Relaxed structures: Fm-3m HoTe(100) on Fm-3m Cu(100)

5 cells of HoTe(100) on 16 of Cu(100), with [031] along [011]; the film is strained by +4.9% and +4.9% in the plane and −1.3% along its normal. The learned potential PET-MAD placed the film on the substrate, for up to three pairs of terminations. DFT then relaxed up to 6 Å on each side of the interface, with the rest of the substrate held and the rest of the film rigid, and the same atoms of each slab alone.

The interface (112 Cu, 20 Ho and 20 Te atoms), relaxed in r2SCAN+rVV10:
152
Lattice="10.0957 0 0 0 10.0957 0 0 0 35.84" pbc="T T F"
Cu 0 2.523 6.737
Cu 2.524 2.523 6.737
Cu 5.048 2.523 6.737
Cu 7.572 2.523 6.737
Cu 0 5.047 6.737
Cu 2.524 5.047 6.737
Cu 5.048 5.047 6.737
Cu 7.572 5.047 6.737
Cu 0 7.571 6.737
Cu 2.524 7.571 6.737
Cu 5.048 7.571 6.737
Cu 7.572 7.571 6.737
Cu 0 10.095 6.737
Cu 2.524 10.095 6.737
Cu 5.048 10.095 6.737
Cu 7.572 10.095 6.737
Cu 1.261 1.261 8.455
Cu 3.785 1.261 8.455
Cu 6.309 1.261 8.455
Cu 8.833 1.261 8.455
Cu 1.261 3.784 8.455
Cu 3.785 3.784 8.455
Cu 6.309 3.784 8.455
Cu 8.833 3.784 8.455
Cu 1.261 6.308 8.455
Cu 3.785 6.308 8.455
Cu 6.309 6.308 8.455
Cu 8.833 6.308 8.455
Cu 1.261 8.832 8.455
Cu 3.785 8.832 8.455
Cu 6.309 8.832 8.455
Cu 8.833 8.832 8.455
Cu 0.001 0.001 10.232
Cu 2.525 0.001 10.232
Cu 5.048 0.001 10.232
Cu 7.572 0.001 10.232
Cu 0.001 2.525 10.232
Cu 2.525 2.525 10.232
Cu 5.048 2.525 10.232
Cu 7.572 2.525 10.232
Cu 0.001 5.049 10.232
Cu 2.525 5.049 10.232
Cu 5.048 5.049 10.232
Cu 7.572 5.049 10.232
Cu 0.001 7.573 10.232
Cu 2.525 7.573 10.232
Cu 5.048 7.573 10.232
Cu 7.572 7.573 10.232
Cu 1.262 1.262 11.986
Cu 3.786 1.262 11.986
Cu 6.31 1.262 11.986
Cu 8.834 1.262 11.986
Cu 1.262 3.786 11.986
Cu 3.786 3.786 11.986
Cu 6.31 3.786 11.986
Cu 8.834 3.786 11.986
Cu 1.262 6.31 11.986
Cu 3.786 6.31 11.986
Cu 6.31 6.31 11.986
Cu 8.834 6.31 11.986
Cu 1.262 8.834 11.986
Cu 3.786 8.834 11.986
Cu 6.31 8.834 11.986
Cu 8.834 8.834 11.986
Cu 7.569 7.585 13.749
Cu 0.003 0.001 13.755
Cu 2.532 -0.001 13.758
Cu 7.582 0.019 13.777
Cu 0.007 2.525 13.753
Cu 2.529 2.508 13.781
Cu 5.044 2.53 13.76
Cu 7.564 2.526 13.76
Cu 2.515 5.036 13.752
Cu 5.052 5.046 13.76
Cu 7.564 5.041 13.759
Cu 10.08 5.055 13.766
Cu 0.008 7.571 13.757
Cu 2.526 7.574 13.758
Cu 5.035 7.568 13.768
Cu 5.056 10.091 13.757
Cu 6.293 1.29 15.548
Cu 1.24 3.782 15.534
Cu 3.788 3.796 15.542
Cu 8.814 3.775 15.536
Cu 1.272 6.307 15.537
Cu 3.755 6.274 15.535
Cu 6.314 6.316 15.526
Cu 8.791 6.339 15.529
Cu 1.277 8.838 15.538
Cu 6.315 8.835 15.531
Cu 8.864 8.837 15.534
Cu 1.258 1.22 15.558
Cu 3.831 1.226 15.557
Cu 8.872 1.313 15.554
Cu 6.302 3.781 15.583
Cu 3.775 8.842 15.563
Cu 7.591 0.047 17.162
Cu 2.55 2.502 17.163
Cu 10.03 5.06 17.212
Cu 5.048 7.537 17.211
Cu 5.016 5.058 17.309
Cu 7.543 5.089 17.302
Cu 2.534 7.538 17.319
Cu 0.011 7.555 17.27
Cu 0.077 2.526 17.404
Cu 5.04 2.535 17.386
Cu 7.582 2.543 17.377
Cu 2.413 5.003 17.407
Cu 7.592 7.665 17.392
Cu 5.094 10.02 17.403
Cu 2.558 10.092 17.391
Cu 10.083 10.093 17.365
Ho 6.26 4.054 19.648
Ho 8.23 0.055 19.699
Ho 2.163 2.053 19.705
Ho 0.221 6.106 19.69
Ho 4.172 8.176 19.675
Te 5.196 1.069 19.946
Te 1.149 9.155 19.886
Te 9.267 3.063 19.95
Te 3.23 5.103 19.979
Te 7.248 7.108 19.995
Te 8.246 0.056 22.918
Ho 5.215 1.036 22.92
Te 2.202 2.068 22.917
Ho 9.274 3.056 22.924
Te 6.241 4.088 22.899
Ho 3.194 5.09 22.934
Te 0.175 6.101 22.91
Ho 7.257 7.141 22.937
Te 4.198 8.116 22.908
Ho 1.173 9.149 22.899
Te 5.228 1.043 25.873
Te 9.267 3.062 25.873
Te 3.209 5.082 25.873
Te 7.248 7.101 25.873
Te 1.19 9.12 25.873
Ho 8.257 0.032 26.096
Ho 2.199 2.051 26.096
Ho 6.238 4.07 26.096
Ho 0.18 6.089 26.096
Ho 4.218 8.108 26.096
Ho 5.224 1.035 28.762
Ho 9.262 3.054 28.762
Ho 3.205 5.074 28.762
Ho 7.243 7.093 28.762
Ho 1.186 9.112 28.762
Te 8.251 0.027 29.222
Te 2.194 2.046 29.222
Te 6.232 4.065 29.222
Te 0.175 6.084 29.222
Te 4.213 8.103 29.222

The strained slab of Fm-3m HoTe(100) alone (20 Ho and 20 Te atoms), relaxed in r2SCAN+rVV10:
40
Lattice="10.0957 0 0 0 10.0957 0 0 0 23.04" pbc="T T F"
Te 5.45 0.943 6.773
Te 9.484 2.945 6.784
Te 3.441 4.972 6.761
Te 7.492 6.988 6.77
Te 1.413 9.009 6.786
Ho 2.425 1.948 7.299
Ho 6.454 3.983 7.294
Ho 0.43 5.961 7.297
Ho 4.46 7.997 7.302
Ho 8.461 10.013 7.296
Ho 3.352 5 9.841
Ho 7.359 7.018 9.847
Ho 5.374 0.921 9.851
Ho 9.44 2.978 9.862
Ho 1.362 9.031 9.861
Te 2.362 1.961 10.186
Te 6.388 3.964 10.18
Te 0.315 6.012 10.183
Te 4.358 8.009 10.191
Te 8.418 10.037 10.183
Te 5.283 0.963 12.974
Te 9.322 2.982 12.974
Te 3.264 5.001 12.974
Te 7.303 7.021 12.974
Te 1.245 9.04 12.974
Ho 2.254 1.971 13.197
Ho 6.293 3.99 13.197
Ho 0.235 6.009 13.197
Ho 4.273 8.028 13.197
Ho 8.312 10.047 13.197
Ho 5.279 0.955 15.863
Ho 9.317 2.974 15.863
Ho 3.26 4.993 15.863
Ho 7.298 7.012 15.863
Ho 1.241 9.032 15.863
Te 2.249 1.966 16.323
Te 6.287 3.985 16.323
Te 0.23 6.004 16.323
Te 4.268 8.023 16.323
Te 8.306 10.042 16.323
